Relaxed structures from a DFT study of an adlayer of NH3 on Hf/N-terminated HfN(100)

They can include metastable forms and reference structures, such as a clean host or a free molecule. Learned potentials proposed many of the starting structures, and made any amorphous part.

A slab (H24Hf40N48), relaxed in rev-vdW-DF2 with the first 40 atoms held:
112
Lattice="10.1277 0 0 0 10.1277 0 0 0 22.5" pbc="T T F"
N 0.01 0 6
Hf 5.074 0 6
N 3.048 1.013 6
Hf 8.112 1.013 6
Hf 1.023 2.026 6
N 6.087 2.026 6
Hf 4.061 3.038 6
N 9.125 3.038 6
N 2.035 4.051 6
Hf 7.099 4.051 6
Hf 0.01 5.064 6
N 5.074 5.064 6
Hf 3.048 6.077 6
N 8.112 6.077 6
N 1.023 7.089 6
Hf 6.087 7.089 6
N 4.061 8.102 6
Hf 9.125 8.102 6
Hf 2.035 9.115 6
N 7.099 9.115 6
Hf 0.01 0 8.265
N 5.074 0 8.265
Hf 3.048 1.013 8.265
N 8.112 1.013 8.265
N 1.023 2.026 8.265
Hf 6.087 2.026 8.265
N 4.061 3.038 8.265
Hf 9.125 3.038 8.265
Hf 2.035 4.051 8.265
N 7.099 4.051 8.265
N 0.01 5.064 8.265
Hf 5.074 5.064 8.265
N 3.048 6.077 8.265
Hf 8.112 6.077 8.265
Hf 1.023 7.089 8.265
N 6.087 7.089 8.265
Hf 4.061 8.102 8.265
N 9.125 8.102 8.265
N 2.035 9.115 8.265
Hf 7.099 9.115 8.265
Hf 5.064 0.002 10.53
Hf 8.114 1.023 10.53
Hf 1.021 2.015 10.53
Hf 4.072 3.036 10.53
Hf 7.099 4.051 10.538
Hf -0.001 5.066 10.53
Hf 3.051 6.087 10.53
Hf 6.085 7.079 10.53
Hf 9.136 8.1 10.53
Hf 2.036 9.115 10.538
N 3.046 1.017 10.551
N 6.09 2.021 10.551
N 9.13 3.041 10.551
N 2.036 4.051 10.566
N 5.069 5.061 10.551
N 8.109 6.081 10.551
N 1.026 7.085 10.551
N 4.066 8.105 10.551
N 7.099 9.115 10.566
N 0.005 10.125 10.551
Hf 2.036 4.051 12.739
Hf 7.1 9.115 12.739
Hf 0.011 0.001 12.78
N 5.075 0.003 12.813
Hf 3.049 1.012 12.781
N 8.115 1.012 12.813
N 1.02 2.027 12.813
Hf 6.086 2.026 12.781
N 4.06 3.035 12.812
Hf 9.124 3.037 12.781
N 7.099 4.051 12.844
N 0.011 5.067 12.812
Hf 5.075 5.065 12.78
N 3.051 6.075 12.813
Hf 8.113 6.075 12.78
Hf 1.022 7.09 12.78
N 6.084 7.09 12.813
Hf 4.06 8.101 12.78
N 9.124 8.099 12.813
N 2.036 9.115 12.845
N 2.849 1.272 15.168
N 6.284 1.76 15.169
N 9.389 3.23 15.168
N 4.816 4.865 15.168
N 7.919 6.337 15.167
N 1.221 6.826 15.168
N 4.325 8.295 15.168
N 9.877 9.925 15.168
H 6.572 0.758 15.272
H 2.567 2.274 15.278
H 0.263 3.513 15.276
H 3.814 4.586 15.281
H 1.499 5.822 15.274
H 7.63 7.337 15.276
H 5.326 8.584 15.273
H 8.875 9.645 15.276
H 2.073 0.719 15.554
H 7.055 2.314 15.565
H 8.836 4.002 15.567
H 5.367 4.087 15.553
H 7.152 5.779 15.567
H 2.001 7.373 15.556
H 0.3 9.145 15.552
H 3.769 9.062 15.569
H 10.021 0.584 15.818
H 3.64 1.129 15.813
H 5.489 1.892 15.81
H 9.251 2.432 15.804
H 4.964 5.656 15.81
H 8.719 6.203 15.802
H 0.431 6.97 15.812
H 4.195 7.496 15.805

A slab (H27Hf40N49), relaxed in rev-vdW-DF2 with the first 40 atoms held:
116
Lattice="10.1277 0 0 0 10.1277 0 0 0 22.5" pbc="T T F"
N 0.01 0 6
Hf 5.074 0 6
N 3.048 1.013 6
Hf 8.112 1.013 6
Hf 1.023 2.026 6
N 6.087 2.026 6
Hf 4.061 3.038 6
N 9.125 3.038 6
N 2.035 4.051 6
Hf 7.099 4.051 6
Hf 0.01 5.064 6
N 5.074 5.064 6
Hf 3.048 6.077 6
N 8.112 6.077 6
N 1.023 7.089 6
Hf 6.087 7.089 6
N 4.061 8.102 6
Hf 9.125 8.102 6
Hf 2.035 9.115 6
N 7.099 9.115 6
Hf 0.01 0 8.265
N 5.074 0 8.265
Hf 3.048 1.013 8.265
N 8.112 1.013 8.265
N 1.023 2.026 8.265
Hf 6.087 2.026 8.265
N 4.061 3.038 8.265
Hf 9.125 3.038 8.265
Hf 2.035 4.051 8.265
N 7.099 4.051 8.265
N 0.01 5.064 8.265
Hf 5.074 5.064 8.265
N 3.048 6.077 8.265
Hf 8.112 6.077 8.265
Hf 1.023 7.089 8.265
N 6.087 7.089 8.265
Hf 4.061 8.102 8.265
N 9.125 8.102 8.265
N 2.035 9.115 8.265
Hf 7.099 9.115 8.265
Hf 8.112 1.013 10.541
Hf 1.013 2.031 10.527
Hf 4.067 3.048 10.529
N 9.122 3.04 10.544
N 2.037 4.051 10.547
Hf 7.101 4.051 10.542
Hf 0.007 5.065 10.542
N 5.077 5.067 10.543
Hf 3.047 6.078 10.54
N 8.111 6.077 10.54
N 1.02 7.087 10.545
Hf 6.087 7.087 10.542
Hf 9.122 8.101 10.542
Hf 2.032 9.105 10.527
N 7.103 9.112 10.543
Hf 5.085 10.121 10.53
N 0.01 0.001 10.551
N 3.049 1.014 10.556
N 6.085 2.025 10.554
N 4.061 8.103 10.551
Hf 3.05 1.012 12.72
Hf 0.017 0.004 12.769
N 5.074 0.001 12.812
N 8.114 1.014 12.837
N 1.022 2.024 12.806
Hf 6.079 2.02 12.777
N 4.059 3.038 12.806
Hf 9.123 3.037 12.767
Hf 2.034 4.045 12.767
N 7.091 4.046 12.838
N 0.009 5.056 12.837
Hf 5.073 5.062 12.764
N 3.042 6.079 12.832
Hf 8.114 6.076 12.766
Hf 1.024 7.092 12.764
N 6.083 7.093 12.835
Hf 4.061 8.111 12.779
N 9.131 8.102 12.833
N 2.038 9.114 12.809
Hf 7.097 9.113 12.766
H 3.767 5.682 15.024
H 0.489 5.824 15.101
H 7.791 0.097 15.248
H 4.682 1.706 15.187
N 5.709 1.939 15.206
N 8.93 2.925 15.19
N 2.033 3.659 15.176
N 4.696 5.255 15.169
N 7.807 5.976 15.169
N 0.872 6.781 15.184
N 4.019 8.456 15.177
H 1.028 9.21 15.244
N 7.463 9.252 15.156
N 0.536 10.111 15.176
H 1.3 0.681 15.295
H 2.646 2.817 15.274
H 7.911 2.827 15.308
H 7.298 5.087 15.287
H 3.848 9.483 15.257
H 1.098 3.312 15.412
H 7.133 6.715 15.419
H 8.284 8.664 15.359
H 9.335 2.072 15.6
H 4.551 4.416 15.747
H 0.184 7.317 15.738
H 4.904 8.273 15.677
H 6.119 1.217 15.816
H 5.784 2.812 15.751
H 9.21 3.702 15.81
H 5.225 5.91 15.76
H 1.707 6.701 15.784
H 3.29 8.018 15.758
H 2.286 4.303 15.941
H 8.528 5.998 15.905
H 6.793 9.085 15.923
H 10.068 0.042 16.018

A slab (H27Hf40N49), relaxed in rev-vdW-DF2 with the first 40 atoms held:
116
Lattice="10.1277 0 0 0 10.1277 0 0 0 22.5" pbc="T T F"
N 0.01 0 6
Hf 5.074 0 6
N 3.048 1.013 6
Hf 8.112 1.013 6
Hf 1.023 2.026 6
N 6.087 2.026 6
Hf 4.061 3.038 6
N 9.125 3.038 6
N 2.035 4.051 6
Hf 7.099 4.051 6
Hf 0.01 5.064 6
N 5.074 5.064 6
Hf 3.048 6.077 6
N 8.112 6.077 6
N 1.023 7.089 6
Hf 6.087 7.089 6
N 4.061 8.102 6
Hf 9.125 8.102 6
Hf 2.035 9.115 6
N 7.099 9.115 6
Hf 0.01 0 8.265
N 5.074 0 8.265
Hf 3.048 1.013 8.265
N 8.112 1.013 8.265
N 1.023 2.026 8.265
Hf 6.087 2.026 8.265
N 4.061 3.038 8.265
Hf 9.125 3.038 8.265
Hf 2.035 4.051 8.265
N 7.099 4.051 8.265
N 0.01 5.064 8.265
Hf 5.074 5.064 8.265
N 3.048 6.077 8.265
Hf 8.112 6.077 8.265
Hf 1.023 7.089 8.265
N 6.087 7.089 8.265
Hf 4.061 8.102 8.265
N 9.125 8.102 8.265
N 2.035 9.115 8.265
Hf 7.099 9.115 8.265
N 3.049 1.014 10.548
Hf 8.123 1.01 10.527
Hf 1.022 2.025 10.54
Hf 4.051 3.044 10.529
N 2.033 4.054 10.542
Hf 7.106 4.062 10.529
Hf 0.013 5.064 10.543
Hf 3.048 6.078 10.542
N 8.115 6.08 10.543
N 1.023 7.089 10.541
Hf 6.087 7.089 10.54
N 4.059 8.099 10.544
Hf 9.127 8.099 10.542
Hf 2.035 9.113 10.542
N 0.013 10.125 10.545
Hf 5.068 10.119 10.527
N 6.086 2.026 10.556
N 9.125 3.039 10.551
N 5.074 5.063 10.554
N 7.099 9.115 10.55
Hf 6.088 2.027 12.721
Hf 0.009 0.002 12.762
N 5.076 -0.001 12.806
Hf 3.055 1.012 12.769
N 8.114 1.016 12.809
N 1.021 2.02 12.833
N 4.061 3.037 12.806
Hf 9.117 3.039 12.779
Hf 2.038 4.051 12.764
N 7.099 4.051 12.812
N 0.006 5.061 12.835
Hf 5.08 5.056 12.777
N 3.054 6.069 12.837
Hf 8.114 6.074 12.767
Hf 1.022 7.091 12.767
N 6.086 7.091 12.836
Hf 4.063 8.101 12.765
N 9.126 8.109 12.833
N 2.044 9.114 12.838
Hf 7.096 9.122 12.766
H 1.428 2.761 15.038
H 1.283 9.625 15.1
H 8.033 0.028 15.195
N 3.427 1.016 15.182
N 8.767 2.999 15.176
H 5.367 3.644 15.178
N 1.837 3.7 15.165
N 5.177 4.679 15.206
H 2.068 6.288 15.227
N 8.016 6.455 15.155
N 1.187 6.821 15.172
N 4.245 7.922 15.185
N 7.137 9.651 15.18
N 0.318 9.985 15.185
H 6.436 0.282 15.316
H 4.305 1.58 15.265
H 7.742 2.814 15.254
H 7.049 6.774 15.32
H 4.423 6.915 15.311
H 8.607 7.289 15.288
H 3.705 0.069 15.461
H 0.456 6.189 15.537
H 5.094 8.396 15.52
H 8.936 3.893 15.667
H 1.159 4.232 15.728
H 9.926 9.287 15.74
H 0.382 0.694 15.786
H 9.215 2.284 15.767
H 2.669 3.589 15.759
H 4.331 4.791 15.787
H 5.943 5.054 15.783
H 2.796 1.34 15.931
H 8.251 5.808 15.924
H 1.261 7.577 15.869
H 3.496 8.162 15.852
H 7.124 9.071 16.035

A slab (H27Hf40N49), relaxed in rev-vdW-DF2 with the first 40 atoms held:
116
Lattice="10.1277 0 0 0 10.1277 0 0 0 22.5" pbc="T T F"
N 0.01 0 6
Hf 5.074 0 6
N 3.048 1.013 6
Hf 8.112 1.013 6
Hf 1.023 2.026 6
N 6.087 2.026 6
Hf 4.061 3.038 6
N 9.125 3.038 6
N 2.035 4.051 6
Hf 7.099 4.051 6
Hf 0.01 5.064 6
N 5.074 5.064 6
Hf 3.048 6.077 6
N 8.112 6.077 6
N 1.023 7.089 6
Hf 6.087 7.089 6
N 4.061 8.102 6
Hf 9.125 8.102 6
Hf 2.035 9.115 6
N 7.099 9.115 6
Hf 0.01 0 8.265
N 5.074 0 8.265
Hf 3.048 1.013 8.265
N 8.112 1.013 8.265
N 1.023 2.026 8.265
Hf 6.087 2.026 8.265
N 4.061 3.038 8.265
Hf 9.125 3.038 8.265
Hf 2.035 4.051 8.265
N 7.099 4.051 8.265
N 0.01 5.064 8.265
Hf 5.074 5.064 8.265
N 3.048 6.077 8.265
Hf 8.112 6.077 8.265
Hf 1.023 7.089 8.265
N 6.087 7.089 8.265
Hf 4.061 8.102 8.265
N 9.125 8.102 8.265
N 2.035 9.115 8.265
Hf 7.099 9.115 8.265
N 0.011 -0.001 10.547
Hf 5.075 0 10.542
N 3.051 1.016 10.543
Hf 8.11 1.014 10.541
Hf 1.022 2.027 10.54
N 6.085 2.026 10.54
Hf 4.061 3.036 10.542
N 9.122 3.036 10.546
Hf 7.096 4.05 10.542
Hf 0.006 5.054 10.527
N 5.077 5.061 10.542
Hf 3.059 6.071 10.53
Hf 6.086 7.09 10.541
Hf 9.115 8.108 10.527
Hf 2.041 9.125 10.529
N 7.096 9.117 10.544
N 2.036 4.052 10.551
N 8.112 6.077 10.551
N 1.023 7.09 10.556
N 4.06 8.102 10.554
Hf 1.024 7.089 12.72
Hf 3.047 1.011 12.765
N 8.111 1.005 12.837
N 1.016 2.028 12.832
Hf 6.088 2.024 12.765
N 4.056 3.043 12.834
Hf 9.126 3.042 12.764
Hf 2.034 4.061 12.779
N 7.105 4.052 12.833
N 0.013 5.064 12.81
Hf 5.072 5.061 12.765
N 3.049 6.078 12.812
Hf 8.12 6.081 12.77
N 6.088 7.091 12.838
Hf 4.054 8.098 12.777
N 9.125 8.101 12.806
N 2.034 9.115 12.806
Hf 7.098 9.113 12.767
Hf 0.009 10.122 12.766
N 5.065 10.124 12.838
H 1.733 1.637 15.016
H 8.57 1.777 15.097
N 2.657 1.202 15.172
N 5.761 1.97 15.167
N 8.973 2.725 15.183
N 1.987 4.407 15.177
N 5.428 5.22 15.158
N 8.627 6.071 15.174
H 5.761 6.195 15.213
H 2.67 7.767 15.197
N 3.69 8.026 15.205
N 6.898 9.044 15.192
N 0.005 9.725 15.174
H 5.277 1.077 15.342
H 5.056 2.703 15.337
H 9.102 5.165 15.277
H 1.817 5.435 15.253
H 9.4 6.76 15.284
H 0.64 8.9 15.275
H 5.874 8.987 15.3
H 6.242 4.636 15.399
H 9.205 9.348 15.389
H 7.266 8.196 15.646
H 2.499 0.364 15.745
H 8.3 3.272 15.746
H 2.867 4.223 15.685
H 3.744 8.916 15.725
H 3.184 1.852 15.771
H 9.81 2.625 15.778
H 1.251 3.971 15.752
H 4.125 7.335 15.833
H 7.197 9.836 15.782
H 0.227 0.243 15.947
H 6.46 2.071 15.918
H 4.744 5.09 15.919
H 8.021 6.165 16.005

A slab (H27Hf40N49), relaxed in rev-vdW-DF2 with the first 40 atoms held:
116
Lattice="10.1277 0 0 0 10.1277 0 0 0 22.5" pbc="T T F"
N 0.01 0 6
Hf 5.074 0 6
N 3.048 1.013 6
Hf 8.112 1.013 6
Hf 1.023 2.026 6
N 6.087 2.026 6
Hf 4.061 3.038 6
N 9.125 3.038 6
N 2.035 4.051 6
Hf 7.099 4.051 6
Hf 0.01 5.064 6
N 5.074 5.064 6
Hf 3.048 6.077 6
N 8.112 6.077 6
N 1.023 7.089 6
Hf 6.087 7.089 6
N 4.061 8.102 6
Hf 9.125 8.102 6
Hf 2.035 9.115 6
N 7.099 9.115 6
Hf 0.01 0 8.265
N 5.074 0 8.265
Hf 3.048 1.013 8.265
N 8.112 1.013 8.265
N 1.023 2.026 8.265
Hf 6.087 2.026 8.265
N 4.061 3.038 8.265
Hf 9.125 3.038 8.265
Hf 2.035 4.051 8.265
N 7.099 4.051 8.265
N 0.01 5.064 8.265
Hf 5.074 5.064 8.265
N 3.048 6.077 8.265
Hf 8.112 6.077 8.265
Hf 1.023 7.089 8.265
N 6.087 7.089 8.265
Hf 4.061 8.102 8.265
N 9.125 8.102 8.265
N 2.035 9.115 8.265
Hf 7.099 9.115 8.265
Hf 5.073 0.001 10.541
Hf 8.103 1.018 10.527
Hf 1.028 2.035 10.529
N 6.084 2.027 10.544
Hf 4.062 3.039 10.542
N 9.126 3.038 10.548
N 2.038 4.054 10.543
Hf 7.097 4.052 10.542
Hf 0.009 5.065 10.54
N 5.073 5.064 10.541
Hf 3.048 6.074 10.542
N 8.11 6.074 10.545
Hf 6.084 7.088 10.542
N 4.065 8.099 10.543
Hf 9.122 8.092 10.527
Hf 2.046 9.109 10.53
N 0.011 0.001 10.556
N 3.047 1.013 10.554
N 1.023 7.09 10.551
N 7.1 9.115 10.551
Hf 0.011 0 12.72
N 5.075 0.001 12.837
Hf 3.041 1.007 12.777
N 8.112 1.011 12.806
N 1.021 2.025 12.806
Hf 6.085 2.024 12.767
N 4.053 3.033 12.838
Hf 9.124 3.032 12.768
Hf 2.035 4.049 12.764
N 7.098 4.043 12.837
N 0.004 5.066 12.832
Hf 5.075 5.064 12.766
N 3.045 6.08 12.835
Hf 8.114 6.079 12.763
Hf 1.023 7.099 12.779
N 6.093 7.089 12.833
Hf 4.059 8.1 12.766
N 9.128 8.101 12.809
N 2.036 9.116 12.812
Hf 7.107 9.119 12.768
H 0.73 4.666 15.023
H 7.586 4.81 15.101
H 1.643 0.695 15.185
N 2.67 0.925 15.206
N 5.896 1.899 15.19
N 9.127 2.65 15.178
N 1.663 4.248 15.169
N 4.776 4.95 15.17
N 7.962 5.769 15.183
N 0.98 7.446 15.176
N 4.427 8.233 15.156
H 8.125 8.196 15.234
N 7.625 9.094 15.177
H 4.88 1.785 15.314
H 9.732 1.8 15.271
H 4.26 4.064 15.273
H 5.251 7.645 15.348
H 0.802 8.472 15.253
H 4.752 9.206 15.259
H 8.385 9.796 15.301
H 8.19 2.316 15.427
H 4.112 5.69 15.445
H 6.317 1.046 15.583
H 2.189 4.917 15.747
H 7.271 6.302 15.735
H 1.867 7.27 15.675
H 3.077 0.201 15.815
H 2.747 1.797 15.752
H 6.17 2.671 15.817
H 1.529 3.416 15.757
H 8.796 5.694 15.786
H 0.255 7.005 15.76
H 9.396 3.291 15.939
H 5.505 4.948 15.899
H 3.76 8.055 15.923
H 7.032 9.141 16.02

A slab (H30Hf40N50), relaxed in rev-vdW-DF2 with the first 40 atoms held:
120
Lattice="10.1277 0 0 0 10.1277 0 0 0 22.5" pbc="T T F"
N 0.01 0 6
Hf 5.074 0 6
N 3.048 1.013 6
Hf 8.112 1.013 6
Hf 1.023 2.026 6
N 6.087 2.026 6
Hf 4.061 3.038 6
N 9.125 3.038 6
N 2.035 4.051 6
Hf 7.099 4.051 6
Hf 0.01 5.064 6
N 5.074 5.064 6
Hf 3.048 6.077 6
N 8.112 6.077 6
N 1.023 7.089 6
Hf 6.087 7.089 6
N 4.061 8.102 6
Hf 9.125 8.102 6
Hf 2.035 9.115 6
N 7.099 9.115 6
Hf 0.01 0 8.265
N 5.074 0 8.265
Hf 3.048 1.013 8.265
N 8.112 1.013 8.265
N 1.023 2.026 8.265
Hf 6.087 2.026 8.265
N 4.061 3.038 8.265
Hf 9.125 3.038 8.265
Hf 2.035 4.051 8.265
N 7.099 4.051 8.265
N 0.01 5.064 8.265
Hf 5.074 5.064 8.265
N 3.048 6.077 8.265
Hf 8.112 6.077 8.265
Hf 1.023 7.089 8.265
N 6.087 7.089 8.265
Hf 4.061 8.102 8.265
N 9.125 8.102 8.265
N 2.035 9.115 8.265
Hf 7.099 9.115 8.265
N 0.011 0.002 10.543
Hf 5.075 0 10.542
N 3.047 1.013 10.543
Hf 8.112 1.011 10.539
Hf 1.021 2.026 10.541
N 6.087 2.025 10.539
Hf 4.059 3.037 10.541
N 9.124 3.039 10.546
Hf 7.101 4.048 10.538
N 2.036 4.051 10.544
Hf 0.009 5.062 10.541
N 5.076 5.063 10.534
Hf 3.047 6.076 10.539
N 8.113 6.076 10.541
N 1.022 7.092 10.538
Hf 6.088 7.091 10.537
N 4.061 8.102 10.541
Hf 9.123 8.105 10.536
Hf 2.035 9.118 10.539
N 7.099 9.115 10.543
Hf 5.077 5.056 12.743
Hf 1.023 7.099 12.745
Hf 3.042 1.015 12.757
N 8.11 1.013 12.833
N 1.025 2.024 12.833
Hf 6.093 2.015 12.756
N 4.06 3.039 12.832
Hf 9.128 3.039 12.766
Hf 2.039 4.064 12.758
N 7.1 4.051 12.822
N 0.007 5.061 12.836
N 3.046 6.075 12.831
Hf 8.112 6.09 12.756
N 6.084 7.088 12.83
Hf 4.071 8.092 12.756
N 9.123 8.101 12.831
N 2.032 9.116 12.828
Hf 7.096 9.114 12.773
N 5.071 10.126 12.841
Hf 10.123 10.124 12.764
H 0.389 5.862 14.926
H 1.68 2.793 15.113
H 7.291 4.999 15.075
H 2.767 8.598 15.051
H 4.253 0.467 15.15
N 3.325 0.919 15.216
H 8.476 1.86 15.197
N 5.959 2.313 15.168
N 9.036 2.727 15.196
H 5.035 2.769 15.187
N 1.945 3.788 15.202
N 4.89 5.321 15.163
H 3.864 5.412 15.183
N 7.908 5.818 15.18
N 0.753 6.798 15.174
N 3.674 8.123 15.183
N 7.134 9.05 15.17
N 0.174 10.048 15.183
H 5.268 6.26 15.357
H 0.708 9.188 15.373
H 0.76 0.693 15.534
H 6.611 3.032 15.507
H 7.975 8.543 15.492
H 3.45 7.234 15.646
H 10.103 7.288 15.641
H 6.334 8.542 15.583
H 9.915 2.49 15.677
H 7.154 9.959 15.662
H 2.761 0.328 15.841
H 3.465 1.777 15.767
H 2.776 3.803 15.815
H 1.203 4.231 15.766
H 8.696 5.514 15.769
H 7.392 6.497 15.76
H 9.49 10.015 15.818
H 5.953 1.586 15.901
H 8.572 3.375 15.851
H 1.475 6.659 15.895
H 4.211 8.654 15.886
H 5.145 4.737 15.973

A slab (H30Hf40N50), relaxed in rev-vdW-DF2 with the first 40 atoms held:
120
Lattice="10.1277 0 0 0 10.1277 0 0 0 22.5" pbc="T T F"
N 0.01 0 6
Hf 5.074 0 6
N 3.048 1.013 6
Hf 8.112 1.013 6
Hf 1.023 2.026 6
N 6.087 2.026 6
Hf 4.061 3.038 6
N 9.125 3.038 6
N 2.035 4.051 6
Hf 7.099 4.051 6
Hf 0.01 5.064 6
N 5.074 5.064 6
Hf 3.048 6.077 6
N 8.112 6.077 6
N 1.023 7.089 6
Hf 6.087 7.089 6
N 4.061 8.102 6
Hf 9.125 8.102 6
Hf 2.035 9.115 6
N 7.099 9.115 6
Hf 0.01 0 8.265
N 5.074 0 8.265
Hf 3.048 1.013 8.265
N 8.112 1.013 8.265
N 1.023 2.026 8.265
Hf 6.087 2.026 8.265
N 4.061 3.038 8.265
Hf 9.125 3.038 8.265
Hf 2.035 4.051 8.265
N 7.099 4.051 8.265
N 0.01 5.064 8.265
Hf 5.074 5.064 8.265
N 3.048 6.077 8.265
Hf 8.112 6.077 8.265
Hf 1.023 7.089 8.265
N 6.087 7.089 8.265
Hf 4.061 8.102 8.265
N 9.125 8.102 8.265
N 2.035 9.115 8.265
Hf 7.099 9.115 8.265
N 0.009 0.001 10.534
Hf 5.076 0 10.54
N 3.047 1.014 10.539
Hf 8.11 1.012 10.542
Hf 1.021 2.027 10.538
N 6.086 2.025 10.548
Hf 4.062 3.037 10.54
N 9.125 3.039 10.545
Hf 7.099 4.048 10.543
N 2.037 4.051 10.54
Hf 0.01 5.063 10.54
N 5.075 5.064 10.536
Hf 3.049 6.077 10.539
N 8.112 6.075 10.544
N 1.023 7.09 10.543
Hf 6.088 7.089 10.539
N 4.061 8.102 10.541
Hf 9.125 8.102 10.536
Hf 2.037 9.114 10.536
N 7.099 9.115 10.544
Hf 3.036 1.013 12.75
Hf 5.077 5.067 12.749
Hf 0.004 10.123 12.748
N 5.077 0.001 12.835
N 8.11 1.012 12.837
N 1.025 2.024 12.827
Hf 6.082 2.02 12.769
N 4.057 3.035 12.83
Hf 9.131 3.039 12.759
N 7.099 4.047 12.835
Hf 2.04 4.055 12.757
N 0.009 5.06 12.835
N 3.047 6.078 12.832
Hf 8.12 6.084 12.758
Hf 1.028 7.093 12.763
N 6.089 7.085 12.827
Hf 4.058 8.103 12.761
N 9.127 8.1 12.824
N 2.037 9.111 12.826
Hf 7.094 9.112 12.764
H 4.328 0.515 15.024
H 8.554 1.786 15.094
H 7.388 4.931 15.055
H 5.159 7.31 15.146
H 8.296 8.441 15.13
N 3.33 0.735 15.17
N 6.063 2.16 15.237
N 9.069 2.674 15.217
N 1.81 3.939 15.181
H 4.314 3.985 15.172
N 4.714 4.933 15.159
N 7.894 5.822 15.183
H 0.453 5.976 15.209
N 0.841 6.93 15.188
N 4.378 7.983 15.174
N 7.441 9.019 15.17
H 1.039 9.302 15.187
N 0.366 10.081 15.152
H 0.79 4.043 15.271
H 0.912 0.8 15.36
H 3.918 5.557 15.353
H 2.017 2.981 15.507
H 6.582 3.017 15.479
H 2.906 10.006 15.548
H 7.725 9.92 15.588
H 5.147 2.293 15.691
H 9.926 2.421 15.728
H 7.254 6.437 15.709
H 0.147 7.503 15.692
H 4.748 8.812 15.658
H 6.506 1.41 15.796
H 8.67 5.623 15.832
H 1.678 6.912 15.797
H 3.669 7.593 15.82
H 3.274 1.427 15.934
H 8.539 3.241 15.896
H 2.219 4.562 15.893
H 6.827 8.587 15.876
H 9.845 9.954 15.941
H 5.34 5.006 15.975

A slab (H30Hf40N50), relaxed in rev-vdW-DF2 with the first 40 atoms held:
120
Lattice="10.1277 0 0 0 10.1277 0 0 0 22.5" pbc="T T F"
N 0.01 0 6
Hf 5.074 0 6
N 3.048 1.013 6
Hf 8.112 1.013 6
Hf 1.023 2.026 6
N 6.087 2.026 6
Hf 4.061 3.038 6
N 9.125 3.038 6
N 2.035 4.051 6
Hf 7.099 4.051 6
Hf 0.01 5.064 6
N 5.074 5.064 6
Hf 3.048 6.077 6
N 8.112 6.077 6
N 1.023 7.089 6
Hf 6.087 7.089 6
N 4.061 8.102 6
Hf 9.125 8.102 6
Hf 2.035 9.115 6
N 7.099 9.115 6
Hf 0.01 0 8.265
N 5.074 0 8.265
Hf 3.048 1.013 8.265
N 8.112 1.013 8.265
N 1.023 2.026 8.265
Hf 6.087 2.026 8.265
N 4.061 3.038 8.265
Hf 9.125 3.038 8.265
Hf 2.035 4.051 8.265
N 7.099 4.051 8.265
N 0.01 5.064 8.265
Hf 5.074 5.064 8.265
N 3.048 6.077 8.265
Hf 8.112 6.077 8.265
Hf 1.023 7.089 8.265
N 6.087 7.089 8.265
Hf 4.061 8.102 8.265
N 9.125 8.102 8.265
N 2.035 9.115 8.265
Hf 7.099 9.115 8.265
N 0.009 0.001 10.541
Hf 5.073 0 10.539
N 3.048 1.014 10.538
Hf 8.113 1.015 10.539
Hf 1.022 2.027 10.539
N 6.086 2.026 10.541
Hf 4.062 3.039 10.54
N 9.126 3.037 10.544
N 2.036 4.052 10.54
Hf 7.101 4.052 10.538
Hf 0.008 5.063 10.539
N 5.074 5.063 10.541
Hf 3.047 6.077 10.542
N 8.111 6.077 10.545
N 1.023 7.09 10.543
Hf 6.087 7.088 10.54
N 4.061 8.101 10.541
Hf 9.125 8.099 10.539
Hf 2.036 9.114 10.539
N 7.1 9.114 10.538
Hf 0.016 0.006 12.755
N 5.072 0.003 12.83
Hf 3.053 1.017 12.753
N 8.115 1.014 12.829
N 1.019 2.024 12.829
Hf 6.085 2.017 12.758
N 4.06 3.039 12.831
Hf 9.115 3.039 12.77
Hf 2.025 4.051 12.754
N 7.096 4.053 12.83
N 0.012 5.061 12.832
Hf 5.083 5.062 12.754
N 3.049 6.076 12.835
Hf 8.122 6.076 12.77
Hf 1.023 7.095 12.761
N 6.088 7.091 12.832
Hf 4.055 8.106 12.758
N 9.123 8.101 12.83
N 2.037 9.112 12.832
Hf 7.095 9.108 12.751
H 7.749 0.235 15.063
H 3.107 3.252 15.117
H 3.945 5.751 15.109
H 9.473 8.879 15.067
H 2.644 9.889 15.15
N 2.795 0.78 15.167
N 6.043 2.307 15.169
N 9.221 3.067 15.186
H 6.298 3.307 15.183
N 2.23 3.79 15.197
N 4.841 5.246 15.206
H 0.811 5.797 15.184
N 7.995 6.043 15.186
N 1.057 6.799 15.172
N 4.363 8.216 15.192
N 7.137 9.538 15.167
N 10.077 9.708 15.18
H 5.31 7.812 15.264
H 1.9 1.186 15.48
H 9.792 2.27 15.515
H 9.724 3.916 15.489
H 7.472 5.199 15.467
H 7.43 6.844 15.515
H 4.478 9.199 15.474
H 0.839 9.352 15.549
H 6.232 9.912 15.478
H 5.092 2.247 15.568
H 1.557 3.155 15.647
H 1.999 6.864 15.591
H 5.464 5.867 15.741
H 8.375 3.041 15.775
H 4.665 4.461 15.848
H 8.832 6.048 15.788
H 9.684 0.155 15.942
H 3.469 0.969 15.927
H 6.648 1.846 15.864
H 2.394 4.524 15.901
H 0.433 7.253 15.856
H 3.806 7.788 15.95
H 7.491 8.979 15.958
